Relaxed point defects in MnFe6Si (Cmmm)

Each is one defect in a periodic cell, named by the atoms that it adds and removes. Nearby atoms may have rearranged, and its site needn't be the most stable one. Unless it was free, the lattice is the bulk crystal's, which may come from another functional.

One Mn vacancy (Fe72Mn11Si12, net moment 124.6 μB), relaxed in r2SCAN:
95
Lattice="0 0 10.1978 -10.7033 -5.1091 0 -21.4066 -20.4364 0" pbc="T T T"
Mn -28.558 -22.941 0.013
Fe -24.973 -20.436 0.006
Fe -17.844 -15.327 0.003
Mn -17.855 -12.822 0.013
Mn -14.255 -12.723 0.013
Fe -14.266 -10.218 0.003
Fe -7.137 -5.109 0.006
Mn -3.552 -2.604 0.013
Fe 0 0 0.03
Fe -30.33 -24.302 1.311
Fe -26.725 -21.708 1.295
Fe -23.187 -19.193 1.311
Fe -19.676 -16.602 1.299
Fe -19.676 -14.053 1.299
Fe -16.021 -14.056 1.295
Fe -16.089 -11.489 1.295
Fe -12.434 -11.493 1.299
Fe -12.434 -8.944 1.299
Fe -8.923 -6.352 1.311
Fe -5.385 -3.838 1.295
Fe -1.78 -1.243 1.311
Si -24.968 -20.436 2.534
Mn -17.851 -15.327 2.533
Mn -14.259 -10.218 2.533
Si -10.703 -10.218 2.543
Si -7.142 -5.109 2.534
Fe -28.549 -22.996 2.585
Fe -21.407 -17.95 2.577
Fe -17.846 -12.767 2.585
Fe -14.264 -12.778 2.585
Fe -10.703 -7.596 2.577
Fe -3.56 -2.549 2.585
Fe -30.324 -24.29 3.815
Fe -26.736 -21.716 3.836
Fe -23.192 -19.181 3.815
Fe -19.661 -16.613 3.84
Fe -19.661 -14.041 3.84
Fe -16.033 -14.048 3.836
Fe -16.077 -11.498 3.836
Fe -12.449 -11.504 3.84
Fe -12.449 -8.932 3.84
Fe -8.918 -6.365 3.815
Fe -5.374 -3.83 3.836
Fe -1.786 -1.256 3.815
Fe 0 0 5.038
Si -28.55 -22.941 5.095
Fe -24.974 -20.436 5.09
Si -21.407 -17.944 5.094
Fe -17.843 -15.327 5.099
Si -17.846 -12.823 5.095
Si -14.264 -12.723 5.095
Fe -14.267 -10.218 5.099
Fe -10.703 -10.218 5.106
Si -10.703 -7.602 5.094
Fe -7.136 -5.109 5.09
Si -3.56 -2.605 5.095
Fe -30.3 -24.266 6.35
Fe -23.216 -19.157 6.35
Fe -8.894 -6.389 6.35
Fe -1.81 -1.279 6.35
Fe -26.73 -21.717 6.36
Fe -19.649 -16.605 6.364
Fe -19.649 -14.049 6.364
Fe -16.026 -14.047 6.36
Fe -16.083 -11.498 6.36
Fe -12.461 -11.496 6.364
Fe -12.461 -8.94 6.364
Fe -5.38 -3.829 6.36
Fe -28.543 -22.987 7.62
Fe -21.407 -17.883 7.613
Fe -17.84 -12.777 7.62
Fe -14.27 -12.769 7.62
Fe -10.703 -7.662 7.613
Fe -3.567 -2.558 7.62
Si -24.973 -20.436 7.658
Mn -17.835 -15.327 7.668
Mn -14.275 -10.218 7.668
Si -10.703 -10.218 7.663
Si -7.136 -5.109 7.658
Mn 0 0 7.658
Fe -30.288 -24.276 8.898
Fe -26.719 -21.709 8.912
Fe -23.229 -19.167 8.898
Fe -19.659 -16.596 8.904
Fe -19.659 -14.058 8.904
Fe -16.016 -14.055 8.912
Fe -16.094 -11.491 8.912
Fe -12.451 -11.487 8.904
Fe -12.451 -8.949 8.904
Fe -8.881 -6.378 8.898
Fe -5.391 -3.836 8.912
Fe -1.822 -1.269 8.898
Mn -21.407 -17.937 10.185
Fe -10.703 -10.218 10.195
Mn -10.703 -7.609 10.185

One Fe vacancy (Fe71Mn12Si12, net moment 117.5 μB), relaxed in r2SCAN:
95
Lattice="0 0 10.1978 -10.7033 -5.1091 0 -21.4066 -20.4364 0" pbc="T T T"
Mn -28.542 -22.929 0
Fe -24.969 -20.436 0
Mn -21.41 -17.936 0
Fe -17.839 -15.327 0
Mn -17.839 -12.835 0
Mn -14.267 -12.718 0
Fe -14.271 -10.218 0
Fe -10.709 -10.218 0
Mn -10.707 -7.609 0
Fe -7.136 -5.109 0
Mn -3.564 -2.609 0
Fe 0 0 0
Fe -30.291 -24.273 1.292
Fe -26.715 -21.705 1.29
Fe -23.224 -19.169 1.295
Fe -19.666 -16.596 1.29
Fe -19.666 -14.058 1.29
Fe -16.012 -14.058 1.29
Fe -16.09 -11.49 1.292
Fe -12.454 -11.486 1.295
Fe -12.454 -8.951 1.295
Fe -8.885 -6.381 1.292
Fe -5.386 -3.837 1.292
Fe -1.817 -1.267 1.295
Si -24.973 -20.436 2.537
Mn -17.839 -15.327 2.53
Mn -14.285 -10.218 2.549
Si -10.705 -10.218 2.537
Mn -10.689 -5.109 2.549
Si -7.136 -5.109 2.511
Fe -28.542 -22.99 2.58
Fe -21.408 -17.885 2.58
Fe -17.839 -12.773 2.58
Fe -14.27 -12.77 2.58
Fe -10.705 -7.661 2.58
Fe -3.566 -2.557 2.58
Fe -26.724 -21.722 3.833
Fe -23.221 -19.155 3.838
Fe -19.657 -16.613 3.833
Fe -19.657 -14.042 3.833
Fe -16.021 -14.042 3.833
Fe -12.457 -11.499 3.838
Fe -12.457 -8.937 3.838
Fe -1.815 -1.281 3.838
Fe -30.23 -24.284 3.858
Fe -16.151 -11.48 3.858
Fe -8.824 -6.371 3.858
Fe -5.447 -3.847 3.858
Si -28.542 -22.896 5.099
Fe -24.974 -20.436 5.099
Si -21.392 -17.959 5.099
Fe -17.839 -15.327 5.099
Si -17.839 -12.868 5.099
Si -14.285 -12.696 5.099
Fe -14.294 -10.218 5.099
Fe -10.704 -10.218 5.099
Si -10.689 -7.587 5.099
Fe -10.681 -5.109 5.099
Si -3.582 -2.632 5.099
Fe -30.23 -24.284 6.34
Fe -16.151 -11.48 6.34
Fe -8.824 -6.371 6.34
Fe -5.447 -3.847 6.34
Fe -26.724 -21.722 6.365
Fe -23.221 -19.155 6.359
Fe -19.657 -16.613 6.365
Fe -19.657 -14.042 6.365
Fe -16.021 -14.042 6.365
Fe -12.457 -11.499 6.359
Fe -12.457 -8.937 6.359
Fe -1.815 -1.281 6.359
Fe -28.542 -22.99 7.618
Fe -21.408 -17.885 7.618
Fe -17.839 -12.773 7.618
Fe -14.27 -12.77 7.618
Mn -14.285 -10.218 7.649
Fe -10.705 -7.661 7.618
Mn -10.689 -5.109 7.649
Fe -3.566 -2.557 7.618
Si -24.973 -20.436 7.661
Mn -17.839 -15.327 7.668
Si -10.705 -10.218 7.661
Si -7.136 -5.109 7.687
Fe -30.291 -24.273 8.906
Fe -26.715 -21.705 8.907
Fe -23.224 -19.169 8.903
Fe -19.666 -16.596 8.907
Fe -19.666 -14.058 8.907
Fe -16.012 -14.058 8.907
Fe -16.09 -11.49 8.906
Fe -12.454 -11.486 8.903
Fe -12.454 -8.951 8.903
Fe -8.885 -6.381 8.906
Fe -5.386 -3.837 8.906
Fe -1.817 -1.267 8.903

One Si vacancy (Fe72Mn12Si11, net moment 120 μB), relaxed in r2SCAN:
95
Lattice="0 0 10.1978 -10.7033 -5.1091 0 -21.4066 -20.4364 0" pbc="T T T"
Mn -28.543 -22.937 0
Fe -24.975 -20.443 0
Mn -21.407 -17.946 0
Fe -21.407 -15.335 0
Fe -17.839 -15.329 0
Mn -17.84 -12.836 0
Mn -14.271 -12.719 0
Fe -14.271 -10.22 0
Mn -10.703 -7.612 0
Fe -10.703 -5.116 0
Fe -7.135 -5.116 0
Mn -3.567 -2.618 0
Fe -30.284 -24.281 1.293
Fe -26.719 -21.709 1.295
Fe -23.232 -19.172 1.293
Fe -19.663 -16.599 1.295
Fe -19.665 -14.063 1.297
Fe -16.015 -14.062 1.296
Fe -16.094 -11.49 1.295
Fe -12.447 -11.49 1.295
Fe -12.445 -8.954 1.297
Fe -8.88 -6.384 1.294
Fe -5.391 -3.844 1.296
Fe -1.824 -1.275 1.294
Si -24.967 -20.435 2.542
Mn -21.407 -20.427 2.537
Mn -17.843 -15.329 2.535
Mn -14.267 -10.22 2.535
Si -7.143 -5.108 2.542
Fe -28.545 -22.988 2.584
Fe -21.407 -17.884 2.606
Si -21.407 -15.346 2.563
Fe -17.838 -12.775 2.581
Fe -14.269 -12.77 2.584
Fe -10.703 -7.661 2.582
Fe -3.569 -2.557 2.581
Fe -26.734 -21.714 3.841
Fe -19.648 -14.04 3.84
Fe -16.021 -14.043 3.839
Fe -16.079 -11.496 3.841
Fe -12.462 -8.93 3.84
Fe -8.892 -6.384 3.837
Fe -5.386 -3.825 3.839
Fe -1.812 -1.275 3.837
Fe -30.319 -24.248 3.854
Fe -23.198 -19.139 3.854
Fe -19.674 -16.611 3.856
Fe -12.436 -11.501 3.856
Si -28.579 -22.93 5.099
Fe -24.972 -20.432 5.099
Fe -21.407 -20.398 5.099
Fe -17.836 -15.322 5.099
Si -17.837 -12.823 5.099
Si -14.234 -12.712 5.099
Fe -14.274 -10.213 5.099
Fe -10.703 -10.202 5.099
Si -10.703 -7.586 5.099
Fe -7.138 -5.105 5.099
Si -3.569 -2.605 5.099
Fe -30.319 -24.248 6.344
Fe -23.198 -19.139 6.344
Fe -19.674 -16.611 6.342
Fe -12.436 -11.501 6.342
Fe -26.734 -21.714 6.357
Fe -19.648 -14.04 6.358
Fe -16.021 -14.043 6.359
Fe -16.079 -11.496 6.357
Fe -12.462 -8.93 6.358
Fe -8.892 -6.384 6.361
Fe -5.386 -3.825 6.359
Fe -1.812 -1.275 6.361
Fe -28.545 -22.988 7.614
Fe -21.407 -17.884 7.591
Si -21.407 -15.346 7.635
Fe -17.838 -12.775 7.617
Fe -14.269 -12.77 7.614
Fe -10.703 -7.661 7.616
Fe -3.569 -2.557 7.617
Si -24.967 -20.435 7.655
Mn -21.407 -20.427 7.661
Mn -17.843 -15.329 7.662
Mn -14.267 -10.22 7.662
Si -7.143 -5.108 7.655
Fe -30.284 -24.281 8.905
Fe -26.719 -21.709 8.902
Fe -23.232 -19.172 8.905
Fe -19.663 -16.599 8.903
Fe -19.665 -14.063 8.9
Fe -16.015 -14.062 8.902
Fe -16.094 -11.49 8.902
Fe -12.447 -11.49 8.903
Fe -12.445 -8.954 8.9
Fe -8.88 -6.384 8.904
Fe -5.391 -3.844 8.902
Fe -1.824 -1.275 8.904
